Relaxed structures from a DFT study of randomly placed C vacancies in TaC (Fm-3m); 5.8 per 100 lattice sites, or 12% of the C sites

They can include metastable forms, forms that only their symmetry keeps from distorting, and reference structures, such as a clean host or a free molecule. Many lattices were held, and may come from another functional. Learned potentials proposed many of the starting structures, and made any amorphous part.

A periodic cell (92 C and 104 Ta atoms), relaxed in PBEsol with the lattice free:
196
Lattice="6.6366 -8.8685 6.6341 -11.0516 -6.6466 -0.0029 4.4239 -6.6569 -11.0636" pbc="T T T"
C -4.427 -11.091 -8.851
Ta -2.211 -11.103 -8.877
C 0.003 -11.086 -8.858
Ta 2.217 -11.117 -8.902
C -2.205 -8.865 -8.851
Ta 0.002 -8.946 -8.855
C 2.207 -8.864 -8.859
Ta 4.429 -8.89 -8.862
C 4.428 -6.651 -8.856
Ta 2.31 -6.623 -8.852
C -4.398 -15.518 -8.842
Ta -4.44 -13.276 -8.833
C -2.22 -13.309 -8.85
Ta -0.003 -13.292 -8.797
Ta 0.074 -15.523 -6.656
C 2.213 -15.526 -6.665
Ta -2.205 -13.255 -6.657
Ta 2.23 -13.308 -6.697
C 4.448 -13.297 -6.683
Ta 6.607 -13.307 -6.672
C 6.659 -11.084 -6.658
Ta 2.198 -8.849 -6.663
Ta -2.191 -17.766 -6.634
C 0.012 -17.738 -6.64
Ta -4.433 -15.511 -6.641
C -4.415 -13.302 -6.641
C 0.017 -13.303 -6.649
Ta -4.39 -11.088 -6.639
C -2.231 -11.099 -6.645
Ta 0.006 -11.089 -6.631
C 2.219 -11.081 -6.649
Ta 4.452 -11.083 -6.635
C -4.423 -8.873 -6.631
Ta -2.204 -8.866 -6.639
C 0.006 -8.872 -6.628
C 4.451 -8.855 -6.633
C 2.215 -6.653 -6.632
Ta 4.428 -6.695 -6.615
Ta 2.151 -4.45 -6.645
Ta 0.015 -6.657 -6.547
Ta -0.022 -17.68 -4.465
Ta 6.681 -15.534 -4.533
Ta -4.427 -13.301 -4.457
Ta 6.684 -11.091 -4.47
Ta -2.224 -6.667 -4.459
Ta 2.249 -6.646 -4.477
Ta 2.259 -19.94 -4.428
C -2.195 -17.747 -4.439
C 2.214 -17.742 -4.432
Ta 4.441 -17.73 -4.429
C 6.641 -17.748 -4.434
C -4.415 -15.519 -4.439
Ta -2.208 -15.523 -4.374
C 0.013 -15.538 -4.442
Ta 2.218 -15.539 -4.429
C 4.447 -15.526 -4.426
C 8.855 -15.527 -4.421
C -2.217 -13.308 -4.432
Ta -0.003 -13.34 -4.441
C 2.234 -13.303 -4.445
Ta 4.464 -13.318 -4.434
C 6.663 -13.316 -4.437
Ta 8.797 -13.313 -4.409
C -4.431 -11.085 -4.436
Ta -2.218 -11.087 -4.412
C 0.006 -11.094 -4.415
Ta 2.218 -11.073 -4.414
C 4.434 -11.085 -4.424
C -6.631 -8.865 -4.419
Ta -4.417 -8.875 -4.413
C -2.21 -8.872 -4.412
C 2.217 -8.862 -4.424
Ta 0.004 -8.85 -4.377
Ta 4.419 -8.835 -4.392
C -4.415 -6.653 -4.392
C 0.01 -6.655 -4.384
C 4.433 -6.643 -4.418
Ta 0.004 -4.45 -4.382
C 2.207 -4.437 -4.431
Ta -6.649 -11.097 -4.342
Ta 0.01 -11.1 -2.254
Ta 0.005 -19.948 -2.225
Ta -2.159 -17.78 -2.234
C 0.022 -17.751 -2.228
Ta 2.2 -17.779 -2.215
Ta -4.426 -15.552 -2.241
C -2.208 -15.519 -2.233
Ta 0.02 -15.531 -2.236
C 2.242 -15.518 -2.211
Ta 4.391 -15.516 -2.224
C -4.432 -13.307 -2.203
Ta -2.198 -13.271 -2.211
C 0.006 -13.312 -2.235
Ta 2.213 -13.269 -2.204
C 4.434 -13.305 -2.226
C 8.845 -13.318 -2.24
Ta 6.643 -13.238 -2.227
C -6.637 -11.078 -2.213
Ta -4.422 -11.053 -2.235
C -2.204 -11.071 -2.202
C 2.208 -11.075 -2.205
Ta 4.404 -11.091 -2.215
C 6.635 -11.104 -2.217
C -8.866 -8.881 -2.221
Ta -6.626 -8.859 -2.203
C -4.416 -8.855 -2.212
Ta -2.196 -8.926 -2.181
C 0.002 -8.862 -2.199
Ta 2.195 -8.928 -2.185
C 4.412 -8.874 -2.205
Ta -4.456 -6.659 -2.238
Ta 4.469 -6.659 -2.219
C -6.618 -6.65 -2.204
Ta -0.007 -6.647 -2.235
Ta -2.213 -4.509 -2.188
C -0.013 -4.436 -2.218
Ta 2.19 -4.424 -2.209
Ta 0.021 -2.217 -2.233
Ta 0.008 -8.812 -0.08
C -2.202 -17.741 -0.016
Ta -0.002 -17.671 0.006
C -4.433 -15.516 0.003
Ta -2.224 -15.517 -0.026
C 0.009 -15.527 -0.008
Ta 2.235 -15.522 0.028
C 4.443 -15.531 0.008
Ta 0.007 -13.383 -0.024
Ta -4.417 -13.307 0.034
C -2.213 -13.294 -0.006
C 2.224 -13.303 0.007
Ta 4.438 -13.33 0
C 6.646 -13.311 -0.005
Ta -6.653 -11.082 -0.016
C -4.391 -11.058 0.002
Ta -2.207 -11.064 0.013
Ta 2.214 -11.076 0.009
C 4.396 -11.087 0.029
Ta 6.656 -11.09 0.026
Ta -8.831 -8.889 0.022
C -6.617 -8.867 0.006
Ta -4.387 -8.874 -0.017
C -2.189 -8.859 -0.007
C 2.182 -8.864 0.022
Ta 4.369 -8.849 -0.007
C -8.843 -6.65 -0.001
Ta -6.692 -6.652 0.026
Ta -2.172 -6.654 0.026
Ta 2.227 -6.651 0.03
C 4.398 -6.646 0.023
C -6.642 -4.432 -0.008
Ta -4.411 -4.381 -0.035
C -2.213 -4.436 -0.018
Ta -0.012 -4.364 -0.048
C 2.2 -4.445 0.004
C -0.006 -2.212 -0.011
Ta -0.02 -0.063 -0.035
Ta -2.234 -2.207 0.06
Ta -6.601 -8.851 2.148
Ta -2.2 -17.762 2.184
C -2.223 -15.523 2.197
Ta 0.016 -15.504 2.227
C -4.42 -13.295 2.227
Ta -2.196 -13.279 2.192
C 0.007 -13.284 2.203
Ta 2.229 -13.28 2.231
C 4.431 -13.309 2.225
C -6.623 -11.064 2.21
Ta -4.414 -11.07 2.249
C -2.2 -11.065 2.208
Ta 0.008 -11.136 2.222
C 2.202 -11.078 2.212
Ta 4.404 -11.1 2.187
C 6.624 -11.088 2.216
C -4.405 -8.857 2.202
Ta 2.281 -8.869 2.223
C 4.404 -8.874 2.219
Ta -2.265 -8.848 2.151
C 2.198 -6.653 2.183
C -2.205 -6.647 2.165
Ta 0.005 -6.595 2.21
Ta 4.399 -6.637 2.191
C 0.007 -4.453 2.197
Ta 2.228 -4.455 2.215
Ta -4.472 -15.517 2.253
C -4.418 -15.516 4.424
Ta -2.225 -15.497 4.42
Ta -4.41 -13.298 4.358
C -2.236 -13.302 4.409
Ta 0.006 -13.31 4.427
C 2.215 -13.307 4.419
Ta -2.21 -11.097 4.411
C 0.025 -11.082 4.384
Ta 2.18 -11.093 4.407
C 2.218 -8.879 4.409
Ta 4.443 -8.817 4.448
Ta -0.006 -8.857 4.488

A periodic cell (92 C and 104 Ta atoms), relaxed in PBEsol with the lattice free:
196
Lattice="-11.0536 -0.004 -6.6329 -4.4258 8.8525 8.8565 4.4315 8.8541 -8.8552" pbc="T T T"
C -6.629 8.841 -13.285
Ta -4.388 8.864 -13.26
C -6.659 6.599 -11.058
Ta -4.428 6.619 -11.077
Ta -8.832 6.665 -11.053
C -4.427 8.837 -11.059
Ta -2.198 8.841 -11.068
C 0.009 8.844 -11.051
Ta -6.646 8.852 -11.061
C -6.643 11.067 -11.08
Ta -4.411 11.066 -11.048
C -8.855 6.62 -8.859
Ta -6.677 6.601 -8.862
Ta -8.823 8.824 -8.869
Ta -4.405 8.878 -8.856
Ta -6.631 11.065 -8.859
Ta -2.218 11.057 -8.915
C -6.633 13.293 -8.857
Ta -8.799 4.413 -8.824
C -6.646 4.415 -8.85
C -4.431 6.619 -8.846
Ta -2.197 6.624 -8.838
C -6.65 8.833 -8.843
C -2.217 8.839 -8.845
Ta -0.014 8.883 -8.832
C 2.212 8.852 -8.849
C -8.867 11.057 -8.832
C -4.427 11.059 -8.832
Ta -8.869 13.268 -8.85
Ta -8.859 2.215 -6.673
C -6.63 2.209 -6.658
C -8.82 4.427 -6.667
Ta -6.602 4.416 -6.654
Ta -8.873 6.644 -6.682
Ta 0.016 6.651 -6.66
Ta -2.213 13.326 -6.665
Ta -11.049 4.412 -6.597
C -4.402 4.422 -6.642
Ta -2.258 4.431 -6.641
C -6.621 6.632 -6.637
Ta -4.382 6.635 -6.62
C -2.185 6.632 -6.631
C 2.206 6.616 -6.633
C -8.837 8.847 -6.637
Ta -6.637 8.848 -6.625
Ta -2.201 8.779 -6.63
C -0.002 8.833 -6.613
Ta 2.193 8.806 -6.606
Ta -11.045 8.862 -6.609
C -4.414 8.855 -6.637
Ta -8.85 11.051 -6.626
C -6.606 11.073 -6.635
Ta -4.433 11.084 -6.628
Ta 0.023 11.076 -6.632
C 2.198 11.054 -6.643
C -8.832 13.276 -6.629
Ta -6.586 13.294 -6.63
C -4.402 13.28 -6.617
Ta -8.825 15.489 -6.641
C -6.62 15.492 -6.632
Ta -11.027 6.637 -4.453
Ta -0.018 8.931 -4.455
Ta -11.067 11.079 -4.463
Ta -11.054 2.214 -4.442
C -8.846 2.209 -4.433
Ta -6.648 2.201 -4.43
C -4.385 2.187 -4.442
C -11.068 4.428 -4.438
Ta -8.839 4.417 -4.448
C -6.603 4.421 -4.419
Ta -4.351 4.419 -4.434
C -2.137 4.425 -4.433
Ta -0.01 4.407 -4.407
C -8.818 6.637 -4.432
Ta -6.633 6.638 -4.41
C -4.394 6.647 -4.417
Ta -2.225 6.656 -4.408
C -6.615 8.847 -4.417
C 2.193 8.825 -4.423
C -11.055 8.853 -4.44
Ta -8.86 8.853 -4.4
Ta -4.368 8.902 -4.419
C -2.193 8.877 -4.414
Ta -2.196 11.012 -4.375
Ta 2.179 11.035 -4.404
C -8.826 11.059 -4.405
Ta -6.603 11.065 -4.425
C -4.395 11.086 -4.414
C -0.017 11.062 -4.418
Ta -4.427 13.215 -4.406
Ta 0.025 13.246 -4.427
C -11.069 13.275 -4.414
Ta -8.853 13.262 -4.396
C -6.607 13.282 -4.415
Ta -11.085 15.459 -4.395
C -8.84 15.491 -4.431
Ta -6.669 15.498 -4.428
C -6.62 2.211 -2.215
Ta -4.387 2.208 -2.195
C -2.191 2.204 -2.221
Ta 0.012 2.201 -2.211
Ta -11.043 4.421 -2.225
C -8.844 4.441 -2.21
Ta -6.64 4.424 -2.184
C -4.395 4.432 -2.206
Ta -2.208 4.433 -2.219
C -6.614 6.636 -2.196
Ta -4.385 6.641 -2.22
Ta 0.022 6.581 -2.226
C -11.068 6.661 -2.217
Ta -8.843 6.665 -2.205
C -2.186 6.655 -2.221
Ta -11.034 8.837 -2.208
Ta -6.635 8.846 -2.205
C -4.392 8.848 -2.205
Ta -2.222 8.812 -2.202
C -8.831 8.863 -2.203
Ta -8.787 11.052 -2.247
C -6.626 11.063 -2.2
Ta -4.461 11.079 -2.205
Ta 0.016 11.13 -2.199
Ta -11.002 13.261 -2.192
C -8.852 13.262 -2.198
Ta -6.65 13.291 -2.195
C -4.427 13.288 -2.208
Ta -2.214 13.335 -2.163
C -0.016 13.275 -2.209
C -6.636 15.492 -2.206
Ta -4.413 15.485 -2.158
C -2.214 15.482 -2.199
Ta -0.021 15.478 -2.24
C 0.004 6.638 -0.052
Ta -4.434 13.253 -0.078
Ta 0.005 0.017 -0.018
C -4.417 2.203 0.009
Ta -2.196 2.227 -0.038
C -0.001 2.216 -0.033
Ta -8.829 4.385 0.036
C -6.626 4.43 0.032
Ta -4.426 4.392 0.033
C -2.217 4.435 -0.007
C -13.276 6.645 0.011
C -4.408 6.637 0.005
Ta -2.171 6.642 -0.04
Ta -11.061 6.675 0.02
C -8.849 6.66 0.028
Ta -6.631 6.655 0.024
Ta -8.849 8.844 -0.003
Ta -13.258 8.894 -0.027
C -11.054 8.869 -0.003
C -6.63 8.856 0.016
Ta -4.41 8.88 0.002
C -2.207 8.861 -0.01
C -13.255 11.072 -0.013
Ta -11.115 11.065 0.028
Ta -6.57 11.07 0.034
C -4.43 11.069 0.041
C -0.008 11.063 0.011
Ta -8.86 13.293 -0.004
C -6.641 13.281 0.015
C -2.222 13.28 0.005
Ta -0.001 13.266 -0.003
C -4.422 15.487 0.019
Ta -2.213 15.491 0.027
C 0.006 15.495 0.001
Ta -2.228 11.065 0.09
C -4.438 4.426 2.227
Ta -2.243 4.437 2.197
Ta -8.841 6.619 2.192
C -6.643 6.627 2.23
Ta -4.449 6.632 2.236
C -2.214 6.651 2.203
Ta -11.04 8.843 2.206
C -8.843 8.848 2.212
Ta -6.658 8.848 2.237
C -13.259 8.85 2.214
C -4.422 8.874 2.217
Ta -2.199 8.876 2.208
C -6.615 11.059 2.227
Ta -4.429 11.056 2.227
C -2.218 11.077 2.22
Ta -2.171 13.285 2.177
Ta -8.812 11.063 2.25
C -2.232 4.428 4.419
Ta -6.597 6.677 4.432
C -4.445 6.655 4.428
Ta -2.238 6.669 4.433
C -11.051 8.849 4.429
C -6.636 8.84 4.426
Ta -4.424 8.833 4.435
Ta -8.857 8.881 4.427
C -2.208 8.902 4.405
Ta -6.631 11.062 4.441
Ta -2.249 11.073 4.41
Ta -6.641 8.84 6.614
C -4.425 8.87 6.644

A periodic cell (92 C and 104 Ta atoms), relaxed in PBEsol with the lattice free:
196
Lattice="0.0003 -8.8671 8.8492 -4.4319 8.864 8.846 -13.2729 -2.21 -2.206" pbc="T T T"
Ta -13.251 -4.37 0.022
C -13.269 -2.202 0.011
Ta -11.074 -2.177 -0.008
C -8.852 -2.206 0.011
Ta -6.61 -2.178 0.002
Ta -8.882 -0.033 0.034
Ta -13.253 0.021 0.085
Ta -4.391 -0.013 0.054
Ta -11.041 -4.464 2.183
C -13.273 -4.425 2.229
C -8.841 -4.414 2.23
Ta -13.273 -2.21 2.219
C -11.056 -2.193 2.23
Ta -8.829 -2.203 2.204
C -6.629 -2.216 2.214
Ta -4.434 -2.215 2.192
C -2.201 -2.217 2.207
C -13.268 0.007 2.221
Ta -11.038 -0.002 2.205
C -8.859 0.003 2.22
Ta -6.671 0.021 2.242
C -4.425 -0.003 2.197
Ta -2.2 -0.009 2.199
C -15.472 2.226 2.227
Ta -8.817 2.223 2.217
C -6.658 2.212 2.222
Ta -4.445 2.204 2.203
Ta -13.27 -6.631 2.265
C -13.278 -6.65 4.43
C -8.853 -6.639 4.423
Ta -13.293 -4.433 4.441
Ta -8.841 -4.408 4.441
C -6.633 -4.434 4.402
Ta -4.419 -4.436 4.428
C -2.208 -4.438 4.42
C -8.847 -2.208 4.436
Ta -6.634 -2.22 4.368
C -4.428 -2.22 4.42
Ta -2.224 -2.224 4.407
Ta -13.294 0.021 4.433
C -11.072 0.006 4.429
Ta -8.841 0.007 4.413
C -6.644 0 4.412
Ta -4.446 0.002 4.419
C -2.216 -0.005 4.426
C -8.852 2.216 4.401
Ta -6.629 2.225 4.377
C -4.428 2.218 4.422
Ta -2.221 2.209 4.401
Ta -13.28 4.426 4.419
Ta -11.075 -6.664 4.464
C -11.07 -4.427 4.456
C -13.278 -2.215 4.455
Ta -11.044 -2.191 4.454
Ta -15.489 2.223 4.457
C -13.282 2.218 4.465
Ta -11.072 2.2 4.481
Ta -4.433 4.417 4.453
C -8.834 -8.859 6.646
Ta -6.72 -8.844 6.647
C -6.633 -6.655 6.632
C -2.214 -6.664 6.632
Ta -8.851 -6.628 6.632
Ta -4.426 -6.602 6.641
Ta -6.673 -4.529 6.641
Ta -2.208 -4.464 6.627
C -8.853 -4.431 6.631
C -4.438 -4.449 6.626
C -15.485 -2.204 6.645
Ta -13.254 -2.23 6.633
Ta -4.391 -2.232 6.635
C -2.238 -2.224 6.635
C -13.287 -0.002 6.639
C -8.845 0.004 6.623
Ta -6.642 -0.004 6.627
C -4.449 -0.01 6.616
C -11.053 2.224 6.637
Ta -8.921 2.24 6.641
C -2.236 2.21 6.64
C -13.272 4.442 6.635
Ta -11.084 4.441 6.599
C -8.85 4.442 6.614
C -4.429 4.431 6.649
Ta -6.643 4.507 6.639
Ta -4.428 6.644 6.637
Ta -10.945 -8.848 6.664
C -11.062 -6.654 6.66
Ta -13.261 -6.557 6.65
C -13.275 -4.429 6.653
Ta -11.056 -4.438 6.654
C -11.062 -2.216 6.654
Ta -8.939 -2.236 6.657
Ta -15.487 0.024 6.689
Ta -11.082 0 6.651
Ta -2.246 -0.002 6.656
C -15.497 2.226 6.659
Ta -13.259 2.232 6.651
Ta -4.384 2.209 6.655
Ta -15.465 4.422 6.692
Ta -13.248 6.637 6.663
Ta -8.89 6.579 6.661
C -2.24 -8.864 8.841
C -11.04 -8.844 8.848
Ta -11.099 -6.689 8.807
C -4.444 -6.655 8.849
Ta -2.322 -6.65 8.843
Ta -6.569 -6.627 8.846
C -6.656 -4.461 8.838
Ta -8.814 -4.396 8.843
Ta -4.445 -4.426 8.836
C -2.218 -4.444 8.845
C -8.873 -2.229 8.845
C -4.439 -2.219 8.842
Ta -8.815 -0.013 8.836
C -6.64 -0.006 8.828
Ta -4.45 0.012 8.807
C -8.872 2.2 8.835
Ta -8.785 4.431 8.823
C -6.651 4.433 8.849
Ta -4.459 4.436 8.784
Ta -6.659 6.645 8.843
C -8.858 6.651 8.848
C -13.243 -6.641 8.852
Ta -13.303 -4.485 8.869
C -15.457 -4.433 8.856
Ta -15.509 -2.21 8.851
Ta -11.039 -2.158 8.854
Ta -6.649 -2.225 8.884
Ta -2.213 -2.217 8.87
C -15.49 0.015 8.862
Ta -13.301 0.01 8.852
C -11.064 0 8.861
Ta -11.026 2.148 8.852
Ta -15.463 2.228 8.853
Ta -6.65 2.22 8.9
C -4.439 2.223 8.853
C -15.471 4.461 8.867
Ta -13.315 4.484 8.859
C -4.43 6.646 8.862
Ta -4.449 8.788 8.855
C -2.202 -6.649 11.044
Ta -6.685 -4.459 11.043
Ta -15.442 -4.417 11.042
Ta -8.885 -2.275 11.037
C -6.627 -2.212 11.036
Ta -4.389 -2.208 11.042
Ta -15.464 0.038 11.031
Ta -6.626 0.024 11.048
Ta -8.875 2.232 11.042
C -6.644 2.219 11.047
C -8.856 4.438 11.045
Ta -13.294 -6.627 11.067
C -8.879 -4.454 11.054
C -13.261 -4.435 11.078
Ta -11.073 -4.391 11.077
C -4.417 -4.423 11.074
Ta -2.166 -4.438 11.055
C -15.482 -2.203 11.074
Ta -13.265 -2.243 11.06
C -11.073 -2.231 11.074
C -13.283 0.001 11.065
Ta -11.103 -0.005 11.06
C -8.851 -0.011 11.075
C -4.4 0.021 11.055
C -15.488 2.225 11.08
Ta -13.273 2.242 11.053
C -11.069 2.205 11.058
Ta -4.423 2.177 11.053
Ta -11.073 4.401 11.072
Ta -6.716 4.433 11.059
Ta -8.84 -0.004 13.225
C -15.49 -4.417 13.28
C -11.067 -4.427 13.269
Ta -8.838 -4.442 13.253
C -6.63 -4.433 13.265
Ta -15.531 -2.19 13.281
C -13.289 -2.217 13.25
Ta -11.029 -2.194 13.295
C -8.849 -2.216 13.271
Ta -6.663 -2.21 13.266
C -4.418 -2.22 13.27
C -15.495 0 13.285
Ta -13.287 0 13.259
C -11.07 -0.001 13.311
C -6.643 -0.004 13.272
Ta -4.43 0.004 13.285
Ta -11.047 2.201 13.269
C -8.851 2.206 13.267
Ta -6.655 2.212 13.263
C -4.431 2.225 13.271
Ta -4.433 2.218 15.406
C -15.49 -2.205 15.481
C -11.062 -2.203 15.49
C -6.658 -2.215 15.468
Ta -6.566 0.001 15.49
C -4.443 0.001 15.496
